Relaxed crystal structures

Ca2PdAs (Fm-3m), relaxed in r2SCAN:
{"group": "Fm-3m", "cell": {"a": 7.07}, "sites": [["Ca", "8c", 0.25, 0.25, 0.25], ["Pd", "4a", 0, 0, 0], ["As", "4b", 0.5, 0.5, 0.5]]}

Ca2Pd (I4/mmm), relaxed in PBEsol:
{"group": "I4/mmm", "cell": {"a": 3.535, "c": 13.12}, "sites": [["Pd", "2a", 0, 0, 0], ["Ca", "4e", 0, 0, 0.3724]]}

CaPd (Cmcm), relaxed in r2SCAN:
{"group": "Cmcm", "cell": {"a": 3.927, "b": 10.751, "c": 4.394}, "sites": [["Ca", "4c", 0, 0.1398, 0.25], ["Pd", "4c", 0, 0.423, 0.25]]}

Ca3Pd (Cmcm), relaxed in PBEsol:
{"group": "Cmcm", "cell": {"a": 4.045, "b": 12.602, "c": 9.471}, "sites": [["Pd", "4c", 0, 0.754, 0.25], ["Ca", "4c", 0, 0.4216, 0.25], ["Ca", "8f", 0, 0.1474, 0.0659]]}

CaPdAs (I41md), relaxed in PBEsol:
{"group": "I4_1md", "cell": {"a": 4.104, "c": 14.865}, "sites": [["Ca", "4a", 0, 0, 0], ["Pd", "4a", 0, 0, 0.5826], ["As", "4a", 0, 0, 0.4196]]}

Ca3Pd (Cmcm), relaxed in r2SCAN:
{"group": "Cmcm", "cell": {"a": 4.058, "b": 12.953, "c": 9.64}, "sites": [["Pd", "4c", 0, 0.7541, 0.25], ["Ca", "4c", 0, 0.4189, 0.25], ["Ca", "8f", 0, 0.1472, 0.0676]]}

Ca2Pd (Pnma), relaxed in PBEsol:
{"group": "Pnma", "cell": {"a": 7.662, "b": 4.488, "c": 9.125}, "sites": [["Ca", "4c", 0.8518, 0.25, 0.0676], ["Ca", "4c", 0.977, 0.25, 0.6685], ["Pd", "4c", 0.242, 0.25, 0.122]]}

Ca2Pd (P-62m), relaxed in PBEsol:
{"group": "P-62m", "cell": {"a": 7.867, "c": 4.352}, "sites": [["Ca", "3f", 0.257, 0, 0], ["Ca", "3g", 0.5891, 0, 0.5], ["Pd", "2c", "1/3", "2/3", 0], ["Pd", "1b", 0, 0, 0.5]]}

Ca2Pd (Pnma), relaxed in r2SCAN:
{"group": "Pnma", "cell": {"a": 7.786, "b": 4.526, "c": 9.236}, "sites": [["Ca", "4c", 0.8515, 0.25, 0.0682], ["Ca", "4c", 0.9787, 0.25, 0.6679], ["Pd", "4c", 0.2412, 0.25, 0.121]]}
